Relaxed crystal structures

Sr2YOsO6 (P4/mnc), relaxed in r2SCAN:
{"group": "P4/mnc", "cell": {"a": 5.767, "c": 8.32}, "sites": [["Sr", "4d", 0, 0.5, 0.25], ["Y", "2a", 0, 0, 0], ["Os", "2b", 0, 0, 0.5], ["O", "4e", 0, 0, 0.2644], ["O", "8h", 0.2125, 0.319, 0]]}

BaSr3Y2Os2O12 (Pn-3), relaxed in r2SCAN:
{"group": "Pn-3", "origin": 2, "cell": {"a": 8.252}, "sites": [["Ba", "2a", 0.25, 0.25, 0.25], ["Sr", "6d", 0.25, 0.75, 0.75], ["Y", "4b", 0, 0, 0], ["Os", "4c", 0.5, 0.5, 0.5], ["O", "24h", 0.2655, 0.4715, 0.5288]]}
